Relaxed structures: I4/mcm CuAl2(211) on Fm-3m YSb(100)

2 cells of CuAl2(211) on 4 of YSb(100), with [11-3] along [011]; the film is strained by +5.0% and −0.7% in the plane and −2.0% along its normal. The learned potential PET-MAD placed the film on the substrate, for up to three pairs of terminations. DFT then relaxed up to 6 Å on each side of the interface, with the rest of the substrate held and the rest of the film rigid, and the same atoms of each slab alone.

The interface (40 Al, 20 Cu, 16 Sb and 16 Y atoms), relaxed in r2SCAN+rVV10:
92
Lattice="-8.7574 0 0 -4.3787 -8.7574 0 0 0 35.84" pbc="T T F"
Sb -8.76 -8.75 7.075
Sb -4.381 -8.75 7.075
Sb -8.76 -4.371 7.075
Sb -4.381 -4.371 7.075
Y -10.95 -6.559 7.324
Y -6.572 -6.559 7.324
Y -6.572 -2.181 7.324
Y -2.193 -2.181 7.324
Y -8.757 -8.751 10.233
Y -4.378 -8.751 10.233
Y -8.757 -4.372 10.233
Y -4.378 -4.372 10.233
Sb -10.948 -6.561 10.313
Sb -6.569 -6.561 10.313
Sb -6.569 -2.183 10.313
Sb -2.191 -2.183 10.313
Sb -8.76 -8.752 13.344
Y -6.569 -2.182 13.35
Sb -4.386 -8.754 13.366
Y -10.972 -6.566 13.358
Y -6.581 -6.564 13.356
Sb -8.767 -4.379 13.359
Sb -4.391 -4.374 13.357
Y -2.183 -2.183 13.371
Sb -10.943 -6.566 16.438
Y -8.722 -4.368 16.439
Y -4.341 -4.406 16.45
Sb -6.616 -2.172 16.422
Y -4.49 -0.051 16.411
Y -4.46 -8.715 16.48
Sb -6.617 -6.562 16.452
Sb -2.194 -2.204 16.468
Cu -7.646 -7.308 18.689
Cu -5.52 -2.833 18.656
Al -3.356 -6.419 18.937
Al -1.081 -1.993 18.961
Al -6.167 -5.226 19.184
Al -7.01 -0.873 19.184
Al -4.095 -0.884 19.434
Al -8.967 -5.35 19.494
Al -3.407 -3.782 19.541
Al -5.454 -8.131 19.553
Cu -9.91 -7.608 19.674
Cu -7.75 -3.221 19.699
Cu -12.016 -7.944 20.913
Cu -9.924 -3.568 20.866
Al -7.611 -7.204 21.138
Al -5.569 -2.821 21.119
Al -4.753 -5.906 21.452
Al -2.507 -1.538 21.472
Al -10.653 -5.938 21.554
Al -8.421 -1.559 21.561
Al -7.662 -4.569 21.847
Al -5.463 -0.178 21.849
Cu -5.44 -8.264 22.043
Cu -3.321 -3.884 22.037
Cu -7.622 -8.624 23.193
Cu -5.456 -4.243 23.191
Al -12.013 -7.915 23.405
Al -9.838 -3.548 23.378
Al -9.08 -6.577 23.684
Al -6.891 -2.199 23.684
Al -6.204 -6.612 23.818
Al -4.014 -2.233 23.818
Al -3.238 -5.281 24.101
Al -1.049 -0.903 24.101
Cu -7.624 -4.575 24.303
Cu -5.434 -0.196 24.303
Cu -9.787 -4.944 25.478
Cu -7.598 -0.565 25.478
Al -7.604 -8.625 25.674
Al -5.415 -4.247 25.674
Al -4.647 -7.269 25.884
Al -2.458 -2.89 25.884
Al -10.526 -7.292 26.016
Al -8.336 -2.913 26.016
Al -7.587 -5.968 26.354
Al -5.398 -1.59 26.354
Cu -3.228 -5.268 26.603
Cu -1.038 -0.889 26.603
Cu -5.384 -5.636 27.826
Cu -3.195 -1.257 27.826
Al -6.242 -7.908 28.139
Al -9.861 -5.308 28.057
Al -4.053 -3.529 28.139
Al -7.671 -0.929 28.057
Al -9.077 -7.994 28.253
Al -6.888 -3.615 28.253
Al -12.064 -7.017 28.401
Al -9.875 -2.639 28.401
Cu -7.631 -5.99 28.793
Cu -5.442 -1.612 28.793

The strained slab of I4/mcm CuAl2(211) alone (40 Al and 20 Cu atoms), relaxed in r2SCAN+rVV10:
60
Lattice="-8.7574 0 0 -4.3787 -8.7574 0 0 0 24" pbc="T T F"
Cu -7.712 -7.146 6.976
Cu -5.523 -2.767 6.976
Al -3.333 -6.186 7.305
Al -1.145 -1.807 7.306
Al -9.157 -5.226 7.52
Al -6.238 -5.167 7.493
Al -6.969 -0.847 7.52
Al -4.049 -0.788 7.493
Al -5.488 -7.905 7.66
Al -3.3 -3.526 7.66
Cu -9.949 -7.527 7.896
Cu -7.761 -3.148 7.896
Cu -12.087 -7.907 9.126
Cu -9.898 -3.528 9.125
Al -7.723 -7.183 9.409
Al -5.534 -2.805 9.409
Al -10.628 -5.909 9.836
Al -4.784 -5.903 9.757
Al -8.439 -1.53 9.836
Al -2.594 -1.525 9.758
Al -7.701 -4.524 10.067
Al -5.511 -0.145 10.067
Cu -5.525 -8.239 10.235
Cu -3.335 -3.861 10.235
Cu -7.665 -8.613 11.446
Cu -5.476 -4.234 11.445
Al -12.074 -7.922 11.631
Al -9.884 -3.544 11.631
Al -9.12 -6.569 11.937
Al -6.931 -2.19 11.937
Al -6.244 -6.603 12.07
Al -4.054 -2.225 12.07
Al -3.278 -5.273 12.353
Al -1.089 -0.894 12.353
Cu -7.664 -4.566 12.555
Cu -5.474 -0.187 12.555
Cu -9.827 -4.935 13.731
Cu -7.638 -0.556 13.731
Al -7.644 -8.617 13.927
Al -5.455 -4.238 13.927
Al -4.687 -7.26 14.137
Al -2.498 -2.881 14.137
Al -10.566 -7.283 14.268
Al -8.376 -2.905 14.268
Al -7.627 -5.96 14.606
Al -5.438 -1.581 14.606
Cu -3.268 -5.259 14.855
Cu -1.078 -0.88 14.855
Cu -5.424 -5.627 16.078
Cu -3.235 -1.248 16.078
Al -9.9 -5.299 16.309
Al -7.711 -0.921 16.309
Al -6.282 -7.899 16.392
Al -4.093 -3.521 16.392
Al -9.117 -7.986 16.505
Al -6.928 -3.607 16.505
Al -12.104 -7.008 16.653
Al -9.915 -2.63 16.653
Cu -7.671 -5.982 17.045
Cu -5.482 -1.603 17.045
